Relaxed crystal structures

GeSb4Te4 (P-3m1), relaxed in r2SCAN+D4:
{"group": "P-3m1", "cell": {"a": 4.277, "c": 17.655}, "sites": [["Ge", "1a", 0, 0, 0], ["Te", "2d", "1/3", "2/3", 0.0944], ["Sb", "2d", "1/3", "2/3", 0.7927], ["Te", "2c", 0, 0, 0.3037], ["Sb", "2d", "1/3", "2/3", 0.4564]]}

GeSb4Se4 (P-3m1), relaxed in r2SCAN+D4:
{"group": "P-3m1", "cell": {"a": 4.082, "c": 17.16}, "sites": [["Ge", "1a", 0, 0, 0], ["Se", "2d", "1/3", "2/3", 0.0929], ["Sb", "2d", "1/3", "2/3", 0.7992], ["Se", "2c", 0, 0, 0.2894], ["Sb", "2d", "1/3", "2/3", 0.4531]]}

CdSb4Te4 (P-3m1), relaxed in r2SCAN+D4:
{"group": "P-3m1", "cell": {"a": 4.323, "c": 17.433}, "sites": [["Cd", "1a", 0, 0, 0], ["Te", "2d", "1/3", "2/3", 0.0969], ["Sb", "2d", "1/3", "2/3", 0.7892], ["Te", "2c", 0, 0, 0.3058], ["Sb", "2d", "1/3", "2/3", 0.4565]]}

Ge2Sb4Te3 (P-3m1), relaxed in r2SCAN+D4:
{"group": "P-3m1", "cell": {"a": 4.183, "c": 18.656}, "sites": [["Te", "1a", 0, 0, 0], ["Sb", "2d", "1/3", "2/3", 0.1088], ["Te", "2d", "1/3", "2/3", 0.7978], ["Sb", "2d", "1/3", "2/3", 0.3712], ["Ge", "2c", 0, 0, 0.4347]]}

Sb4Si2Te3 (P-3m1), relaxed in r2SCAN+D4:
{"group": "P-3m1", "cell": {"a": 4.134, "c": 18.749}, "sites": [["Te", "1a", 0, 0, 0], ["Sb", "2d", "1/3", "2/3", 0.1093], ["Te", "2d", "1/3", "2/3", 0.7968], ["Sb", "2d", "1/3", "2/3", 0.3773], ["Si", "2c", 0, 0, 0.4382]]}

Ge2Sb4Se3 (P-3m1), relaxed in r2SCAN+D4:
{"group": "P-3m1", "cell": {"a": 4.06, "c": 17.926}, "sites": [["Se", "1a", 0, 0, 0], ["Sb", "2d", "1/3", "2/3", 0.1042], ["Se", "2d", "1/3", "2/3", 0.8104], ["Sb", "2d", "1/3", "2/3", 0.3638], ["Ge", "2c", 0, 0, 0.4322]]}

GeSb4Te4 (P-3m1), relaxed in r2SCAN+D4:
{"group": "P-3m1", "cell": {"a": 4.236, "c": 18.396}, "sites": [["Ge", "1a", 0, 0, 0], ["Te", "2d", "1/3", "2/3", 0.0918], ["Sb", "2d", "1/3", "2/3", 0.7983], ["Te", "2c", 0, 0, 0.295], ["Sb", "2d", "1/3", "2/3", 0.5423]]}

CdSb4Te4 (P-3m1), relaxed in r2SCAN+rVV10:
{"group": "P-3m1", "cell": {"a": 4.275, "c": 18.12}, "sites": [["Cd", "1a", 0, 0, 0], ["Te", "2d", "1/3", "2/3", 0.0944], ["Sb", "2d", "1/3", "2/3", 0.7952], ["Te", "2c", 0, 0, 0.2977], ["Sb", "2d", "1/3", "2/3", 0.5426]]}

GeSb6I2 (P-3m1), relaxed in r2SCAN+rVV10:
{"group": "P-3m1", "cell": {"a": 4.253, "c": 19.239}, "sites": [["Ge", "1a", 0, 0, 0], ["I", "2d", "1/3", "2/3", 0.0902], ["Sb", "2d", "1/3", "2/3", 0.7422], ["Sb", "2c", 0, 0, 0.3378], ["Sb", "2d", "1/3", "2/3", 0.4603]]}

CdSb4Se4 (P-3m1), relaxed in r2SCAN+D4:
{"group": "P-3m1", "cell": {"a": 4.086, "c": 17.44}, "sites": [["Cd", "1a", 0, 0, 0], ["Se", "2d", "1/3", "2/3", 0.0894], ["Sb", "2d", "1/3", "2/3", 0.8029], ["Se", "2c", 0, 0, 0.2828], ["Sb", "2d", "1/3", "2/3", 0.5461]]}

CdSb4Se4 (P-3m1), relaxed in r2SCAN+rVV10:
{"group": "P-3m1", "cell": {"a": 4.085, "c": 17.323}, "sites": [["Cd", "1a", 0, 0, 0], ["Se", "2d", "1/3", "2/3", 0.0898], ["Sb", "2d", "1/3", "2/3", 0.8018], ["Se", "2c", 0, 0, 0.2846], ["Sb", "2d", "1/3", "2/3", 0.5465]]}

GeSb4S4 (P-3m1), relaxed in r2SCAN+rVV10:
{"group": "P-3m1", "cell": {"a": 3.94, "c": 17.114}, "sites": [["Ge", "1a", 0, 0, 0], ["S", "2d", "1/3", "2/3", 0.0877], ["Sb", "2d", "1/3", "2/3", 0.8072], ["S", "2c", 0, 0, 0.2749], ["Sb", "2d", "1/3", "2/3", 0.5487]]}

GeSb4Se4 (P-3m1), relaxed in r2SCAN+rVV10:
{"group": "P-3m1", "cell": {"a": 4.049, "c": 17.504}, "sites": [["Ge", "1a", 0, 0, 0], ["Se", "2d", "1/3", "2/3", 0.0899], ["Sb", "2d", "1/3", "2/3", 0.8024], ["Se", "2c", 0, 0, 0.2853], ["Sb", "2d", "1/3", "2/3", 0.5464]]}

CdSb4S4 (P-3m1), relaxed in r2SCAN+D4:
{"group": "P-3m1", "cell": {"a": 3.967, "c": 17.114}, "sites": [["Cd", "1a", 0, 0, 0], ["S", "2d", "1/3", "2/3", 0.0865], ["Sb", "2d", "1/3", "2/3", 0.8085], ["S", "2c", 0, 0, 0.2714], ["Sb", "2d", "1/3", "2/3", 0.5483]]}
